Relaxed surfaces of Ti3SnO8 (Immm)

Miller indices refer to the conventional cell with roughly a = 6.1 Å, b = 6.6 Å, c = 6.7 Å. A slab's termination, or an adsorbate's site, needn't be the most stable one. Unless it was free, the lattice is the bulk crystal's, which may come from another functional.

A (001) slab with H added as an adsorbate (1 H, 24 O, 3 Sn and 9 Ti atoms, net moment 0.3 μB), relaxed in RPBE with the first 22 atoms held:
37
Lattice="6.0973 0 0 0 6.6995 0 0 0 23.965" pbc="T T F"
O 0 0 6.2
O 3.049 0 6.172
Ti 1.536 0 7.245
Ti 4.562 0 7.245
O 1.602 2.088 7.181
O 4.495 2.088 7.181
O 1.602 4.612 7.181
O 4.495 4.612 7.181
Sn 0 3.35 7.407
Ti 3.049 3.35 7.59
O 0 0 8.75
O 3.049 0 8.675
O 3.049 3.35 9.424
O 0 3.35 9.459
Ti 0 0 10.733
Sn 3.049 0 10.733
O 1.462 1.398 10.733
O 4.636 1.398 10.733
Ti 1.478 3.35 10.733
Ti 4.619 3.35 10.733
O 1.462 5.301 10.733
O 4.636 5.301 10.733
O 0 3.347 12.046
O 3.049 3.345 12.04
O 3.049 0.005 12.846
O 6.097 0.02 12.827
Ti 3.049 3.363 13.867
Sn 0 3.349 14.142
Ti 1.461 6.692 14.168
Ti 4.636 6.692 14.164
O 1.659 2.053 14.326
O 4.438 2.054 14.326
O 1.647 4.673 14.277
O 4.451 4.673 14.277
O 0 0.009 15.315
O 3.049 6.688 15.496
H 3.05 0.761 16.084

A (001) slab (24 O, 3 Sn and 9 Ti atoms), relaxed in RPBE with the first 22 atoms held:
36
Lattice="6.0973 0 0 0 6.6995 0 0 0 23.965" pbc="T T F"
O 0 0 6.2
O 3.049 0 6.172
Ti 1.536 0 7.245
Ti 4.562 0 7.245
O 1.602 2.088 7.181
O 4.495 2.088 7.181
O 1.602 4.612 7.181
O 4.495 4.612 7.181
Sn 0 3.35 7.407
Ti 3.049 3.35 7.59
O 0 0 8.75
O 3.049 0 8.675
O 3.049 3.35 9.424
O 0 3.35 9.459
Ti 0 0 10.733
Sn 3.049 0 10.733
O 1.462 1.398 10.733
O 4.636 1.398 10.733
Ti 1.478 3.35 10.733
Ti 4.619 3.35 10.733
O 1.462 5.301 10.733
O 4.636 5.301 10.733
O 0 3.349 12.005
O 3.049 3.348 12.042
O 6.096 0.001 12.715
O 3.049 0.002 12.79
Ti 3.049 3.348 13.875
Sn 0.001 3.351 14.057
Ti 1.537 6.699 14.22
Ti 4.563 6.699 14.218
O 1.601 2.088 14.286
O 4.498 2.088 14.286
O 1.602 4.613 14.281
O 4.497 4.613 14.281
O 0.001 -0.001 15.265
O 3.05 0 15.292

A (001) slab (24 O, 3 Sn and 9 Ti atoms), relaxed in r2SCAN:
36
Lattice="6.0316 0 0 0 6.5643 0 0 0 23.8007" pbc="T T F"
O 0 0 7.439
O 3.016 0 7.411
O 1.577 2.041 8.426
O 4.455 2.041 8.426
O 1.577 4.523 8.426
O 4.455 4.523 8.426
Ti 1.52 0 8.473
Ti 4.511 0 8.473
Sn 0 3.282 8.641
Ti 3.016 3.282 8.807
O 3.016 0 9.884
O 0 0 9.952
O 0 3.282 10.645
O 3.016 3.282 10.617
Ti 0 0 11.9
Sn 3.016 0 11.9
O 1.453 1.366 11.9
O 4.579 1.366 11.9
Ti 1.466 3.282 11.9
Ti 4.566 3.282 11.9
O 1.453 5.198 11.9
O 4.579 5.198 11.9
O 0 3.282 13.155
O 3.016 3.282 13.183
O 0 0 13.849
O 3.016 0 13.916
Ti 3.016 3.282 14.993
Sn 0 3.282 15.16
Ti 1.52 0 15.327
Ti 4.511 0 15.327
O 1.577 2.041 15.375
O 4.455 2.041 15.375
O 1.577 4.523 15.375
O 4.455 4.523 15.375
O 0 0 16.362
O 3.016 0 16.39

A (001) slab with H added as an adsorbate (1 H, 24 O, 3 Sn and 9 Ti atoms, net moment 0.3 μB), relaxed in r2SCAN with the first 22 atoms held:
37
Lattice="6.0316 0 0 0 6.5643 0 0 0 23.8007" pbc="T T F"
O 0 0 6.189
O 3.016 0 6.161
Ti 1.52 0 7.223
Ti 4.511 0 7.223
O 1.577 2.041 7.176
O 4.455 2.041 7.176
O 1.577 4.523 7.176
O 4.455 4.523 7.176
Sn 0 3.282 7.391
Ti 3.016 3.282 7.557
O 3.016 0 8.634
O 0 0 8.702
O 0 3.282 9.395
O 3.016 3.282 9.367
Ti 0 0 10.65
Sn 3.016 0 10.65
O 1.453 1.366 10.65
O 4.579 1.366 10.65
Ti 1.466 3.282 10.65
Ti 4.566 3.282 10.65
O 1.453 5.198 10.65
O 4.579 5.198 10.65
O 3.018 3.279 11.932
O 0.003 3.279 11.953
O 0.026 0.021 12.705
O 2.979 0.002 12.709
Ti 3.032 3.298 13.736
Ti 1.525 6.562 13.938
Sn 0.016 3.283 13.988
Ti 4.662 0.001 14.115
O 1.63 4.576 14.125
O 4.435 4.581 14.124
O 1.644 2.009 14.168
O 4.423 2.008 14.167
O 0.03 0.013 15.181
O 3.037 6.553 15.319
H 2.982 0.701 15.962

A (001) slab (24 O, 3 Sn and 9 Ti atoms), relaxed in r2SCAN with the first 22 atoms held:
36
Lattice="6.0316 0 0 0 6.5643 0 0 0 23.8007" pbc="T T F"
O 0 0 6.189
O 3.016 0 6.161
Ti 1.52 0 7.223
Ti 4.511 0 7.223
O 1.577 2.041 7.176
O 4.455 2.041 7.176
O 1.577 4.523 7.176
O 4.455 4.523 7.176
Sn 0 3.282 7.391
Ti 3.016 3.282 7.557
O 3.016 0 8.634
O 0 0 8.702
O 0 3.282 9.395
O 3.016 3.282 9.367
Ti 0 0 10.65
Sn 3.016 0 10.65
O 1.453 1.366 10.65
O 4.579 1.366 10.65
Ti 1.466 3.282 10.65
Ti 4.566 3.282 10.65
O 1.453 5.198 10.65
O 4.579 5.198 10.65
O 0.01 3.282 11.908
O 3.025 3.282 11.933
O 5.977 0.001 12.591
O 3.011 0 12.671
Ti 3.062 3.283 13.746
Sn 0.047 3.28 13.915
Ti 1.68 0 14.113
Ti 4.664 0 14.066
O 1.627 2.043 14.133
O 4.502 2.038 14.129
O 1.625 4.52 14.132
O 4.504 4.526 14.127
O 0.074 0.001 15.121
O 3.093 6.563 15.168

A (001) slab (24 O, 3 Sn and 9 Ti atoms), relaxed in HSE06+D4 with the first 22 atoms held:
36
Lattice="6.0316 0 0 0 6.5643 0 0 0 23.8007" pbc="T T F"
O 0 0 6.189
O 3.016 0 6.161
Ti 1.52 0 7.223
Ti 4.511 0 7.223
O 1.577 2.041 7.176
O 4.455 2.041 7.176
O 1.577 4.523 7.176
O 4.455 4.523 7.176
Sn 0 3.282 7.391
Ti 3.016 3.282 7.557
O 3.016 0 8.634
O 0 0 8.702
O 0 3.282 9.395
O 3.016 3.282 9.367
Ti 0 0 10.65
Sn 3.016 0 10.65
O 1.453 1.366 10.65
O 4.579 1.366 10.65
Ti 1.466 3.282 10.65
Ti 4.566 3.282 10.65
O 1.453 5.198 10.65
O 4.579 5.198 10.65
O 0 3.282 11.882
O 3.016 3.282 11.915
O 0 0 12.58
O 3.016 0 12.652
Ti 3.016 3.282 13.715
Sn 0 3.282 13.874
Ti 1.521 0 14.042
Ti 4.511 0 14.042
O 1.577 2.047 14.082
O 4.455 2.047 14.082
O 1.577 4.518 14.082
O 4.455 4.518 14.082
O 0 0 15.061
O 3.016 0 15.089

A (001) slab with H added as an adsorbate (1 H, 24 O, 3 Sn and 9 Ti atoms, net moment 1 μB), relaxed in HSE06+D4 with the first 22 atoms held:
37
Lattice="6.0316 0 0 0 6.5643 0 0 0 23.8007" pbc="T T F"
O 0 0 6.189
O 3.016 0 6.161
Ti 1.52 0 7.223
Ti 4.511 0 7.223
O 1.577 2.041 7.176
O 4.455 2.041 7.176
O 1.577 4.523 7.176
O 4.455 4.523 7.176
Sn 0 3.282 7.391
Ti 3.016 3.282 7.557
O 3.016 0 8.634
O 0 0 8.702
O 0 3.282 9.395
O 3.016 3.282 9.367
Ti 0 0 10.65
Sn 3.016 0 10.65
O 1.453 1.366 10.65
O 4.579 1.366 10.65
Ti 1.466 3.282 10.65
Ti 4.566 3.282 10.65
O 1.453 5.198 10.65
O 4.579 5.198 10.65
O 0.004 3.278 11.93
O 3.018 3.279 11.922
O 0.025 0.02 12.675
O 2.977 0.004 12.699
Ti 3.033 3.299 13.711
Sn 0.016 3.283 13.935
Ti 1.515 6.562 13.905
Ti 4.663 0.001 14.07
O 1.629 2.012 14.128
O 4.439 2.012 14.128
O 1.617 4.576 14.081
O 4.449 4.579 14.083
O 0.021 0.013 15.129
O 3.035 6.553 15.263
H 2.988 0.684 15.92

A (001) slab with OH added as an adsorbate (1 H, 25 O, 3 Sn and 9 Ti atoms, net moment 1 μB), relaxed in r2SCAN with the first 22 atoms held:
38
Lattice="6.0316 0 0 0 6.5643 0 0 0 23.8007" pbc="T T F"
O 0 0 6.189
O 3.016 0 6.161
Ti 1.52 0 7.223
Ti 4.511 0 7.223
O 1.577 2.041 7.176
O 4.455 2.041 7.176
O 1.577 4.523 7.176
O 4.455 4.523 7.176
Sn 0 3.282 7.391
Ti 3.016 3.282 7.557
O 3.016 0 8.634
O 0 0 8.702
O 0 3.282 9.395
O 3.016 3.282 9.367
Ti 0 0 10.65
Sn 3.016 0 10.65
O 1.453 1.366 10.65
O 4.579 1.366 10.65
Ti 1.466 3.282 10.65
Ti 4.566 3.282 10.65
O 1.453 5.198 10.65
O 4.579 5.198 10.65
O 0 3.282 11.914
O 3.015 3.301 11.865
O 0.002 6.54 12.582
O 3.016 6.529 12.66
Ti 3.015 3.286 13.679
O 1.627 1.986 13.95
O 4.405 1.986 13.947
O 1.589 4.543 14.026
O 4.443 4.543 14.024
Sn 0.001 3.246 14.096
Ti 1.533 6.548 14.095
Ti 4.497 6.55 14.093
O 0 0.068 15.11
O 3.017 6.56 15.162
O 6.031 3.109 16.091
H 0.008 2.175 16.35

A (001) slab with OH added as an adsorbate (1 H, 25 O, 3 Sn and 9 Ti atoms, net moment 1 μB), relaxed in r2SCAN with the first 22 atoms held:
38
Lattice="6.0316 0 0 0 6.5643 0 0 0 23.8007" pbc="T T F"
O 0 0 6.189
O 3.016 0 6.161
Ti 1.52 0 7.223
Ti 4.511 0 7.223
O 1.577 2.041 7.176
O 4.455 2.041 7.176
O 1.577 4.523 7.176
O 4.455 4.523 7.176
Sn 0 3.282 7.391
Ti 3.016 3.282 7.557
O 3.016 0 8.634
O 0 0 8.702
O 0 3.282 9.395
O 3.016 3.282 9.367
Ti 0 0 10.65
Sn 3.016 0 10.65
O 1.453 1.366 10.65
O 4.579 1.366 10.65
Ti 1.466 3.282 10.65
Ti 4.566 3.282 10.65
O 1.453 5.198 10.65
O 4.579 5.198 10.65
O 3.013 3.271 11.854
O 6.03 3.262 11.868
O 0.018 0.034 12.57
O 3.017 0.028 12.66
Sn 6.015 3.264 13.849
O 1.518 4.558 14.007
O 4.478 4.556 14.005
Ti 1.469 0.006 14.051
Ti 4.443 0.007 14.062
O 1.539 2.017 14.124
O 4.458 2.018 14.123
Ti 2.999 3.327 14.365
O 2.989 6.504 15.149
O 6.004 6.534 15.089
O 3 3.533 16.137
H 3 4.428 16.504

A (001) slab with OH added as an adsorbate (1 H, 25 O, 3 Sn and 9 Ti atoms, net moment 1 μB), relaxed in HSE06+D4 with the first 22 atoms held:
38
Lattice="6.0316 0 0 0 6.5643 0 0 0 23.8007" pbc="T T F"
O 0 0 6.189
O 3.016 0 6.161
Ti 1.52 0 7.223
Ti 4.511 0 7.223
O 1.577 2.041 7.176
O 4.455 2.041 7.176
O 1.577 4.523 7.176
O 4.455 4.523 7.176
Sn 0 3.282 7.391
Ti 3.016 3.282 7.557
O 3.016 0 8.634
O 0 0 8.702
O 0 3.282 9.395
O 3.016 3.282 9.367
Ti 0 0 10.65
Sn 3.016 0 10.65
O 1.453 1.366 10.65
O 4.579 1.366 10.65
Ti 1.466 3.282 10.65
Ti 4.566 3.282 10.65
O 1.453 5.198 10.65
O 4.579 5.198 10.65
O 3.016 3.293 11.846
O 0 3.281 11.875
O 0 6.537 12.609
O 3.016 6.543 12.705
Ti 3.016 3.28 13.649
O 1.617 1.995 13.932
O 4.415 1.995 13.93
O 1.591 4.554 13.974
O 4.441 4.554 13.975
Sn 0.001 3.26 14.193
Ti 1.597 6.551 14.151
Ti 4.436 6.552 14.151
O 0 0.058 15.056
O 3.016 0 15.244
O 0 3.244 16.138
H 0.012 2.35 16.489
